Relaxed structures from a DFT study of the Σ83 (735)[11-2] symmetric tilt grain boundary in diamond-cubic Ge

They can include metastable forms and reference structures, such as a clean host or a free molecule. Learned potentials proposed many of the starting structures, and made any amorphous part.

One form of the boundary (Ge208), relaxed in r2SCAN:
208
Lattice="13.9049 0 0 -1.1587 10.5567 0 0 0 32.6034" pbc="T T T"
Ge 4.327 7.423 0.045
Ge 11.238 7.46 0.047
Ge 8.903 3.321 0.615
Ge 1.995 3.391 0.575
Ge 7.785 5.525 0.638
Ge 0.845 5.559 0.62
Ge 5.498 1.446 1.23
Ge 12.37 1.435 1.233
Ge 4.313 3.606 1.318
Ge 11.234 3.619 1.317
Ge 0.874 10.137 1.708
Ge 0.828 1.709 1.903
Ge 7.749 10.077 1.878
Ge 7.772 1.69 2.103
Ge 4.313 8.164 2.42
Ge 11.234 8.214 2.374
Ge 3.175 10.329 2.627
Ge 10.072 10.352 2.64
Ge 0.846 6.337 2.958
Ge 7.759 6.29 2.993
Ge -0.322 8.496 3.011
Ge 6.581 8.437 3.326
Ge 4.294 4.354 3.643
Ge 11.228 4.392 3.645
Ge 3.142 6.527 3.849
Ge 10.059 6.561 3.776
Ge 0.865 2.511 4.199
Ge -0.328 4.651 4.299
Ge 6.599 4.612 4.376
Ge 7.759 2.436 4.479
Ge 4.349 0.509 5.03
Ge 11.269 0.582 4.959
Ge 3.189 2.658 5.037
Ge 10.123 2.729 5.102
Ge -0.291 9.329 5.265
Ge 13.622 0.937 5.636
Ge 6.559 9.189 5.749
Ge 6.613 0.817 6.052
Ge 10.067 7.386 6.094
Ge 3.133 7.251 6.239
Ge 1.922 9.392 6.334
Ge 8.906 9.531 6.381
Ge 12.445 7.638 6.51
Ge -0.302 5.485 6.573
Ge 6.574 5.37 6.675
Ge 5.389 7.49 7.191
Ge 3.228 3.412 7.364
Ge 10.142 3.598 7.397
Ge 8.885 5.671 7.373
Ge 1.962 5.503 7.507
Ge 13.671 1.981 7.893
Ge 12.43 4.051 8.141
Ge 5.52 3.793 8.246
Ge 12.678 8.874 8.513
Ge 6.695 1.657 8.565
Ge 1.045 9.938 8.579
Ge 9.001 10.469 8.654
Ge 2.031 1.853 8.864
Ge 12.518 0.257 9.059
Ge 9.102 2.116 9.07
Ge 8.533 5.535 9.743
Ge 5.062 7.395 9.788
Ge 1.709 5.187 9.932
Ge 6.142 5.21 10.184
Ge 13.18 5.189 10.219
Ge 12.155 7.385 10.329
Ge 8.469 9.241 10.677
Ge 1.577 9.231 10.836
Ge 6.119 0.669 10.945
Ge 2.8 7.128 10.859
Ge 9.786 7.184 10.945
Ge 2.44 2.667 11.341
Ge 6.115 9.045 11.272
Ge 13.006 0.414 11.442
Ge 9.544 2.457 11.614
Ge -0.686 8.963 11.8
Ge 3.834 0.528 11.938
Ge 10.692 0.291 12.174
Ge 0.31 2.229 12.545
Ge 7.27 2.222 12.514
Ge 6.08 4.379 12.475
Ge 13.013 4.358 12.497
Ge 3.738 4.1 13.12
Ge 10.682 4.121 13.146
Ge 2.728 6.345 13.18
Ge 9.617 6.329 13.195
Ge 6.099 8.253 13.661
Ge 7.258 6.081 13.844
Ge 0.369 5.999 13.895
Ge -0.765 8.161 14.022
Ge 2.701 10.206 14.313
Ge 9.542 10.082 14.453
Ge 3.84 8.017 14.574
Ge 10.769 7.955 14.603
Ge 0.349 1.465 14.917
Ge 7.271 1.478 14.913
Ge 0.416 9.908 15.223
Ge 7.229 9.857 15.176
Ge 10.716 3.346 15.504
Ge 3.792 3.364 15.505
Ge 11.912 1.211 15.7
Ge 4.992 1.237 15.802
Ge 0.354 5.25 16.228
Ge 7.274 5.313 16.185
Ge 1.508 3.096 16.349
Ge 8.419 3.133 16.347
Ge 4.961 5.031 16.94
Ge 11.901 4.997 16.922
Ge 3.843 7.236 16.916
Ge 10.752 7.166 16.877
Ge 0.376 9.122 17.535
Ge 7.248 9.11 17.532
Ge 1.512 6.937 17.618
Ge 8.433 6.951 17.62
Ge 11.873 0.42 18.009
Ge 4.997 0.48 18.18
Ge 11.919 8.848 18.204
Ge 4.974 8.867 18.404
Ge 1.512 2.343 18.675
Ge 8.434 2.392 18.722
Ge 2.674 0.205 18.941
Ge 9.571 0.227 18.929
Ge 13.068 2.06 19.313
Ge 11.901 4.22 19.26
Ge 4.987 4.267 19.295
Ge 6.165 2.12 19.628
Ge 1.518 6.164 19.947
Ge 8.453 6.203 19.944
Ge 2.687 3.996 20.078
Ge 9.604 4.03 20.151
Ge 11.881 8.045 20.501
Ge 13.074 5.906 20.601
Ge 6.147 5.944 20.678
Ge 4.987 8.12 20.78
Ge 9.557 7.899 21.338
Ge 1.477 9.975 21.26
Ge 8.397 10.048 21.331
Ge 2.623 7.827 21.404
Ge 13.037 1.227 21.567
Ge -0.876 9.619 21.938
Ge 6.188 1.368 22.051
Ge 2.679 3.171 22.395
Ge 6.133 9.74 22.353
Ge 9.614 3.305 22.541
Ge 10.824 1.164 22.636
Ge 3.84 1.026 22.682
Ge 0.301 2.919 22.812
Ge 13.048 5.071 22.875
Ge 6.172 5.186 22.977
Ge 7.357 3.067 23.493
Ge 3.861 4.886 23.674
Ge 2.604 6.958 23.699
Ge 9.518 7.144 23.665
Ge 10.784 5.054 23.808
Ge -0.925 8.575 24.195
Ge 0.316 6.506 24.443
Ge 7.226 6.764 24.547
Ge 0.068 1.682 24.814
Ge 11.701 0.619 24.881
Ge 6.051 8.899 24.866
Ge 3.745 0.088 24.956
Ge 10.715 8.703 25.165
Ge 3.644 8.441 25.372
Ge 0.228 10.3 25.36
Ge 4.213 5.022 26.044
Ge 7.684 3.162 26.09
Ge 11.037 5.37 26.234
Ge 6.605 5.347 26.486
Ge -0.434 5.368 26.52
Ge 0.591 3.171 26.631
Ge 4.277 1.315 26.979
Ge 11.17 1.326 27.137
Ge 2.96 3.373 27.247
Ge 9.946 3.429 27.16
Ge 6.627 9.888 27.247
Ge 6.631 1.512 27.574
Ge 10.306 7.89 27.643
Ge -0.26 10.142 27.744
Ge 3.202 8.099 27.916
Ge 13.433 1.594 28.102
Ge 8.912 10.029 28.24
Ge 2.054 10.265 28.475
Ge -0.267 6.199 28.799
Ge 6.666 6.177 28.777
Ge 5.476 8.335 28.816
Ge 12.436 8.327 28.847
Ge 2.065 6.436 29.448
Ge 9.009 6.457 29.422
Ge 3.129 4.227 29.497
Ge 10.018 4.212 29.482
Ge 6.647 2.303 29.963
Ge 5.488 4.476 30.146
Ge 12.377 4.558 30.197
Ge 13.511 2.396 30.324
Ge 10.045 0.351 30.615
Ge 3.204 0.475 30.754
Ge 8.906 2.54 30.876
Ge 1.978 2.602 30.905
Ge 5.475 9.078 31.214
Ge 12.397 9.092 31.219
Ge 12.33 0.649 31.525
Ge 5.517 0.7 31.477
Ge 2.031 7.211 31.806
Ge 8.954 7.193 31.807
Ge 0.835 9.346 32.002
Ge 7.755 9.32 32.104
Ge 5.472 5.244 32.487
Ge 12.393 5.307 32.53

One form of the boundary (Ge196), relaxed in r2SCAN:
196
Lattice="8.1112 -10.5567 0 5.7937 10.5567 0 0 0 30.8005" pbc="T T T"
Ge 5.081 5.047 0.027
Ge 6.251 -5.543 0.057
Ge 5.126 -3.36 0.079
Ge 12.059 -3.326 0.162
Ge 9.746 -7.44 0.532
Ge 8.575 3.147 0.543
Ge 7.453 5.331 0.601
Ge 8.611 -5.258 0.671
Ge 5.143 1.272 1.113
Ge 12.009 1.205 1.246
Ge 3.909 3.381 1.416
Ge 10.854 3.36 1.459
Ge 1.647 -0.688 1.679
Ge 8.569 -0.675 1.842
Ge 8.561 -9.121 1.87
Ge 7.454 1.497 1.986
Ge 5.125 -2.609 2.443
Ge 3.984 -0.446 2.385
Ge 12.044 -2.559 2.535
Ge 10.848 -0.408 2.738
Ge 7.437 6.101 2.92
Ge 8.62 -4.447 2.964
Ge 6.292 8.265 3.169
Ge 7.444 -2.303 3.272
Ge 5.04 -6.441 3.839
Ge 3.876 4.142 3.776
Ge 3.91 -4.261 3.858
Ge 10.857 -4.233 3.949
Ge 8.549 -8.385 4.18
Ge 7.484 -6.187 4.203
Ge 6.274 4.413 4.243
Ge 7.488 2.303 4.349
Ge 4.012 0.336 4.646
Ge 2.707 2.37 5.052
Ge 10.828 0.368 5.157
Ge 9.714 2.566 5.489
Ge 6.312 9.082 5.503
Ge 7.501 -1.441 5.618
Ge 13.183 0.628 5.728
Ge 6.252 0.655 5.669
Ge 2.912 -1.273 6.08
Ge 3.893 -3.497 6.199
Ge 10.844 -3.48 6.34
Ge 7.438 -5.237 6.379
Ge 6.452 5.254 6.47
Ge 9.762 -1.276 6.708
Ge 6.281 -3.155 6.794
Ge 5.186 7.325 6.806
Ge 2.085 2.124 7.44
Ge 7.834 -8.846 7.907
Ge 6.582 -6.749 8.025
Ge 3.38 0.151 7.967
Ge 5.652 1.293 7.989
Ge 9.926 3.527 8.06
Ge 5.378 3.759 8.082
Ge 8.611 5.655 8.068
Ge 9.916 -4.735 8.394
Ge 3.071 3.806 8.784
Ge 6.367 -3.077 9.221
Ge 5.33 7.425 9.253
Ge 9.914 -1.095 9.383
Ge 7.661 -5.122 9.508
Ge 6.559 5.315 9.58
Ge 4.016 -3.36 9.854
Ge 11.078 -3.196 9.923
Ge 3.02 -1.106 9.969
Ge 7.646 -9.748 10.229
Ge 6.426 0.76 10.294
Ge 7.647 -1.359 10.386
Ge 6.457 9.207 10.523
Ge 9.882 2.751 10.617
Ge 11.055 0.594 10.849
Ge 3.019 2.762 11.013
Ge 4.179 0.582 11.286
Ge 8.813 -8.134 11.746
Ge 7.651 2.428 11.674
Ge 7.682 -5.968 11.762
Ge 6.518 4.59 11.855
Ge 5.259 -6.211 12.211
Ge 4.121 -4.038 12.207
Ge 11.085 -4.009 12.242
Ge 4.141 4.388 12.436
Ge 7.64 -2.131 12.758
Ge 6.476 8.448 12.878
Ge 8.812 -4.27 13.104
Ge 7.663 6.308 13.143
Ge 11.076 -0.195 13.281
Ge 5.325 -2.376 13.586
Ge 12.254 -2.338 13.592
Ge 4.186 -0.199 13.573
Ge 8.811 -8.879 14.097
Ge 7.655 1.67 14.052
Ge 8.787 -0.497 14.171
Ge 1.869 -0.464 14.299
Ge 11.067 3.58 14.577
Ge 12.249 1.441 14.734
Ge 4.137 3.59 14.733
Ge 5.35 1.462 14.915
Ge 8.823 -5.047 15.427
Ge 8.779 3.36 15.479
Ge 7.654 5.543 15.457
Ge 1.846 3.326 15.562
Ge 5.33 -3.147 15.943
Ge 4.159 7.44 15.932
Ge 6.452 -5.331 16.001
Ge 5.294 5.258 16.071
Ge 8.762 -1.272 16.513
Ge 1.896 -1.205 16.646
Ge 9.996 -3.381 16.816
Ge 3.051 -3.36 16.859
Ge 12.258 0.688 17.08
Ge 5.336 0.675 17.242
Ge 5.343 9.121 17.271
Ge 6.451 -1.497 17.386
Ge 9.921 0.446 17.785
Ge 8.78 2.609 17.843
Ge 1.861 2.559 17.935
Ge 3.057 0.408 18.138
Ge 6.468 -6.101 18.32
Ge 5.285 4.447 18.365
Ge 7.613 -8.265 18.569
Ge 6.46 2.303 18.672
Ge 10.029 -4.142 19.176
Ge 8.865 6.441 19.239
Ge 3.048 4.233 19.35
Ge 9.995 4.261 19.258
Ge 7.631 -4.413 19.643
Ge 6.421 6.187 19.604
Ge 5.356 8.385 19.58
Ge 6.417 -2.303 19.75
Ge 9.893 -0.336 20.047
Ge 11.198 -2.37 20.453
Ge 3.077 -0.368 20.558
Ge 7.593 -9.082 20.903
Ge 4.191 -2.566 20.89
Ge 6.404 1.441 21.019
Ge 7.653 -0.655 21.069
Ge 0.722 -0.628 21.129
Ge 10.993 1.273 21.48
Ge 10.012 3.497 21.6
Ge 3.061 3.48 21.74
Ge 6.467 5.237 21.779
Ge 7.453 -5.254 21.87
Ge 4.143 1.276 22.108
Ge 8.719 -7.325 22.206
Ge 7.624 3.155 22.195
Ge 11.82 -2.124 22.84
Ge 6.071 8.846 23.307
Ge 8.253 -1.293 23.39
Ge 10.525 -0.151 23.367
Ge 7.323 6.749 23.425
Ge 5.294 -5.655 23.469
Ge 8.526 -3.759 23.482
Ge 3.979 -3.527 23.46
Ge 3.989 4.735 23.795
Ge 10.834 -3.806 24.184
Ge 7.538 3.077 24.622
Ge 8.575 -7.425 24.653
Ge 3.991 1.095 24.783
Ge 6.244 5.122 24.909
Ge 7.346 -5.315 24.98
Ge 2.827 3.196 25.323
Ge 9.889 3.36 25.254
Ge 10.885 1.106 25.369
Ge 6.259 9.748 25.629
Ge 7.479 -0.76 25.695
Ge 6.258 1.359 25.787
Ge 7.448 -9.207 25.923
Ge 4.023 -2.751 26.017
Ge 2.85 -0.594 26.249
Ge 10.885 -2.762 26.413
Ge 9.726 -0.582 26.686
Ge 6.254 -2.428 27.074
Ge 5.091 8.134 27.146
Ge 6.223 5.968 27.163
Ge 7.387 -4.59 27.255
Ge 2.82 4.009 27.642
Ge 9.784 4.038 27.607
Ge 8.646 6.211 27.611
Ge 9.764 -4.388 27.836
Ge 6.265 2.131 28.159
Ge 7.429 -8.448 28.278
Ge 6.242 -6.308 28.544
Ge 5.093 4.27 28.504
Ge 2.829 0.195 28.681
Ge 9.719 0.199 28.973
Ge 1.651 2.338 28.992
Ge 8.58 2.376 28.986
Ge 6.25 -1.67 29.452
Ge 5.094 8.879 29.498
Ge 5.117 0.497 29.571
Ge 12.035 0.464 29.699
Ge 2.838 -3.58 29.977
Ge 9.768 -3.59 30.133
Ge 1.656 -1.441 30.135
Ge 8.555 -1.462 30.315

One form of the boundary (Ge100), relaxed in r2SCAN:
100
Lattice="6.9525 0 0 -1.1587 10.5567 0 0 0 31.3233" pbc="T T T"
Ge 5.017 5.048 0.01
Ge 3.943 7.259 0.081
Ge 1.492 3.155 0.569
Ge 0.391 5.348 0.736
Ge 4.973 1.238 1.177
Ge 3.798 3.391 1.361
Ge 0.424 9.912 1.801
Ge 0.343 1.47 1.925
Ge 3.952 8.029 2.407
Ge 2.726 10.133 2.658
Ge 0.393 6.126 3.056
Ge -0.714 8.312 3.296
Ge 3.779 4.153 3.687
Ge 2.738 6.398 3.754
Ge 0.336 2.222 4.246
Ge 6.125 4.387 4.292
Ge 2.658 2.4 5.044
Ge 3.876 0.289 5.079
Ge -0.701 9.132 5.697
Ge 6.183 0.692 5.834
Ge 2.74 7.188 6.069
Ge 6.039 5.314 6.496
Ge 1.594 9.285 6.707
Ge 5.016 7.438 6.943
Ge 1.442 5.373 6.975
Ge 1.908 2.948 7.279
Ge 6.734 1.821 8.007
Ge 5.459 3.864 8.352
Ge 3.212 3.594 9.196
Ge 1.883 5.618 9.301
Ge 5.348 7.461 9.407
Ge 1.887 9.471 9.576
Ge -0.425 5.358 9.931
Ge 3.073 7.429 10.261
Ge 6.61 0.841 10.364
Ge -0.366 9.227 10.583
Ge 4.274 0.484 11.16
Ge 3.115 2.607 11.369
Ge 0.742 2.393 11.984
Ge -0.439 4.543 12.152
Ge 3.078 6.545 12.562
Ge 4.174 4.33 12.758
Ge -0.365 8.448 13.007
Ge 0.772 6.289 13.354
Ge 3.11 10.287 13.593
Ge 4.303 8.173 13.896
Ge 0.737 1.623 14.318
Ge 0.81 10.064 14.458
Ge 5.365 1.396 15.085
Ge 4.186 3.554 15.054
Ge 1.85 3.297 15.742
Ge 0.777 5.509 15.672
Ge 4.302 7.402 16.23
Ge 5.403 5.209 16.398
Ge 0.821 9.318 16.838
Ge 1.995 7.166 17.023
Ge 5.37 0.645 17.463
Ge 5.451 9.087 17.587
Ge 1.842 2.528 18.069
Ge 3.067 0.424 18.32
Ge 5.401 4.431 18.717
Ge 6.507 2.245 18.958
Ge 2.014 6.404 19.349
Ge 3.056 4.158 19.415
Ge 5.457 8.335 19.907
Ge -0.332 6.17 19.953
Ge 3.136 8.156 20.705
Ge 1.918 10.268 20.741
Ge 6.494 1.425 21.359
Ge -0.39 9.864 21.496
Ge 3.054 3.368 21.731
Ge -0.245 5.242 22.157
Ge 4.199 1.272 22.369
Ge 0.778 3.119 22.604
Ge 4.352 5.184 22.637
Ge 3.886 7.608 22.941
Ge -0.94 8.736 23.669
Ge 0.335 6.693 24.014
Ge 2.582 6.963 24.858
Ge 3.911 4.939 24.963
Ge 0.446 3.096 25.069
Ge 3.907 1.086 25.238
Ge 6.219 5.199 25.593
Ge 2.72 3.128 25.922
Ge -0.816 9.716 26.026
Ge 6.16 1.33 26.244
Ge 1.52 10.072 26.822
Ge 2.679 7.95 27.031
Ge 5.052 8.163 27.646
Ge 6.233 6.013 27.814
Ge 2.716 4.012 28.224
Ge 1.619 6.227 28.42
Ge 6.159 2.109 28.669
Ge 5.021 4.268 29.016
Ge 2.684 0.269 29.254
Ge 1.491 2.384 29.558
Ge 5.056 8.933 29.979
Ge 4.984 0.493 30.12
Ge 1.608 7.002 30.715
Ge 0.429 9.161 30.747

One form of the boundary (Ge96), relaxed in r2SCAN:
96
Lattice="6.9525 0 0 -1.1587 10.5567 0 0 0 30.1598" pbc="T T T"
Ge 2.074 8.035 0.125
Ge -0.224 4.017 0.533
Ge 5.592 6.199 0.618
Ge 3.259 2.085 1.091
Ge 2.078 4.226 1.361
Ge 6.732 0.199 1.71
Ge 5.558 2.343 1.885
Ge 2.114 0.421 2.458
Ge 2.065 8.793 2.477
Ge 5.591 7.001 2.951
Ge 4.401 9.143 3.166
Ge 2.016 4.974 3.747
Ge 0.892 7.15 3.959
Ge 5.56 3.084 4.216
Ge 4.442 5.265 4.218
Ge 2.091 1.16 4.76
Ge 0.863 3.258 5.141
Ge 4.453 10.013 5.482
Ge 4.356 1.552 5.717
Ge -0.181 10.153 6.283
Ge 4.066 6.173 6.388
Ge 0.852 7.931 6.363
Ge 3.271 8.411 6.887
Ge 0.389 2.936 7.59
Ge 1.886 1.037 8.016
Ge 4.865 2.561 7.99
Ge 3.717 4.721 8.243
Ge 0.229 6.82 8.625
Ge 1.366 4.678 8.952
Ge 3.629 8.506 9.341
Ge 4.903 6.419 9.581
Ge 0.194 10.544 10.112
Ge 1.331 8.38 10.178
Ge 4.808 1.815 10.432
Ge 4.808 10.223 10.683
Ge 1.378 3.806 11.264
Ge 2.548 1.643 11.444
Ge 5.99 3.453 11.922
Ge 4.891 5.639 11.9
Ge 1.362 7.569 12.488
Ge 2.553 5.438 12.676
Ge 4.829 9.463 13.044
Ge 6.01 7.314 13.282
Ge 2.571 0.879 13.78
Ge 2.527 9.243 13.849
Ge 5.994 2.709 14.284
Ge 0.222 0.567 14.447
Ge 2.554 4.669 15.026
Ge 3.72 2.522 15.205
Ge 6.018 6.54 15.613
Ge 0.202 4.358 15.698
Ge 2.535 8.471 16.171
Ge 3.716 6.33 16.44
Ge -0.938 10.358 16.79
Ge 0.236 8.213 16.965
Ge 3.68 10.136 17.538
Ge 3.729 1.764 17.557
Ge 0.203 3.556 18.031
Ge 1.393 1.413 18.246
Ge 3.777 5.583 18.827
Ge 4.902 3.407 19.039
Ge 1.352 5.291 19.298
Ge 0.234 7.472 19.296
Ge 3.703 9.396 19.84
Ge 4.93 7.299 20.221
Ge 1.341 0.543 20.562
Ge 1.438 9.005 20.796
Ge 5.975 0.404 21.363
Ge 4.942 2.626 21.443
Ge 1.728 4.383 21.468
Ge 2.523 2.145 21.967
Ge 5.404 7.621 22.67
Ge 0.929 7.996 23.07
Ge 3.908 9.52 23.095
Ge 2.076 5.836 23.323
Ge 5.565 3.736 23.705
Ge 4.428 5.878 24.032
Ge 2.164 2.051 24.42
Ge 0.891 4.138 24.661
Ge 5.599 0.013 25.192
Ge 4.462 2.177 25.257
Ge 0.986 8.741 25.512
Ge 0.986 0.333 25.763
Ge 4.416 6.751 26.344
Ge 3.246 8.913 26.524
Ge 0.903 4.917 26.98
Ge -0.197 7.104 27.002
Ge 4.432 2.988 27.568
Ge 3.241 5.118 27.756
Ge 0.965 1.094 28.124
Ge -0.216 3.243 28.362
Ge 3.267 1.314 28.929
Ge 3.223 9.677 28.86
Ge -0.2 7.848 29.363
Ge 5.572 9.99 29.527
Ge 3.24 5.887 30.106

One form of the boundary (Ge96), relaxed in r2SCAN:
96
Lattice="6.9525 0 0 -1.1587 10.5567 0 0 0 30.0414" pbc="T T T"
Ge 3.432 8.744 0.077
Ge 1.198 4.713 0.379
Ge 0.014 6.844 0.526
Ge 4.625 2.822 1.121
Ge 3.448 4.973 1.359
Ge 1.177 0.929 1.507
Ge 0.026 3.088 1.803
Ge 3.423 1.115 2.429
Ge 3.418 9.497 2.439
Ge 5.863 9.75 2.796
Ge 0.028 7.588 2.853
Ge 3.438 5.744 3.764
Ge 2.232 7.889 3.957
Ge 0.001 3.922 4.144
Ge 5.808 6.062 4.38
Ge 3.301 1.861 4.738
Ge 6.832 0.048 5.018
Ge 2.251 4.048 5.179
Ge 5.689 2.176 5.266
Ge 2.19 0.322 6.465
Ge -0.638 7.29 6.465
Ge 1.809 8.505 6.465
Ge 4.525 8.993 6.465
Ge 5.689 2.176 7.664
Ge 2.251 4.048 7.75
Ge 6.832 0.048 7.911
Ge 3.301 1.861 8.192
Ge 5.808 6.062 8.55
Ge 0.001 3.922 8.786
Ge 2.232 7.889 8.973
Ge 3.438 5.744 9.165
Ge 0.028 7.588 10.076
Ge 5.863 9.75 10.134
Ge 3.423 1.115 10.5
Ge 3.418 9.497 10.49
Ge 0.026 3.088 11.127
Ge 1.177 0.929 11.423
Ge 3.448 4.973 11.57
Ge 4.625 2.822 11.809
Ge 0.014 6.844 12.404
Ge 1.198 4.713 12.55
Ge 3.432 8.744 12.852
Ge 4.601 6.598 13.041
Ge 1.187 0.142 13.721
Ge 1.163 8.512 13.791
Ge 4.631 2.045 14.16
Ge 4.606 10.415 14.23
Ge 1.193 3.959 14.909
Ge 2.362 1.813 15.098
Ge 4.596 5.844 15.4
Ge 5.78 3.713 15.546
Ge 1.169 7.735 16.142
Ge 2.346 5.584 16.38
Ge 4.617 9.628 16.528
Ge 5.767 7.468 16.823
Ge 2.37 9.442 17.45
Ge 2.375 1.06 17.46
Ge -0.069 0.807 17.817
Ge 5.766 2.968 17.874
Ge 2.356 4.813 18.785
Ge 3.562 2.668 18.977
Ge 5.793 6.635 19.164
Ge -0.014 4.494 19.401
Ge 2.492 8.696 19.759
Ge -1.038 10.509 20.039
Ge 3.543 6.508 20.2
Ge 0.105 8.381 20.286
Ge 1.269 1.564 21.485
Ge 3.985 2.052 21.485
Ge 6.432 3.267 21.485
Ge 3.603 10.235 21.485
Ge 0.105 8.381 22.684
Ge 3.543 6.508 22.771
Ge -1.038 10.509 22.932
Ge 2.492 8.696 23.212
Ge -0.014 4.494 23.57
Ge 5.793 6.635 23.806
Ge 3.562 2.668 23.993
Ge 2.356 4.813 24.186
Ge 5.766 2.968 25.097
Ge -0.069 0.807 25.154
Ge 2.375 1.06 25.511
Ge 2.37 9.442 25.521
Ge 5.767 7.468 26.147
Ge 4.617 9.628 26.443
Ge 2.346 5.584 26.591
Ge 1.169 7.735 26.829
Ge 5.78 3.713 27.425
Ge 4.596 5.844 27.571
Ge 2.362 1.813 27.873
Ge 1.193 3.959 28.062
Ge 4.606 10.415 28.741
Ge 4.631 2.045 28.811
Ge 1.163 8.512 29.18
Ge 1.187 0.142 29.25
Ge 4.601 6.598 29.93
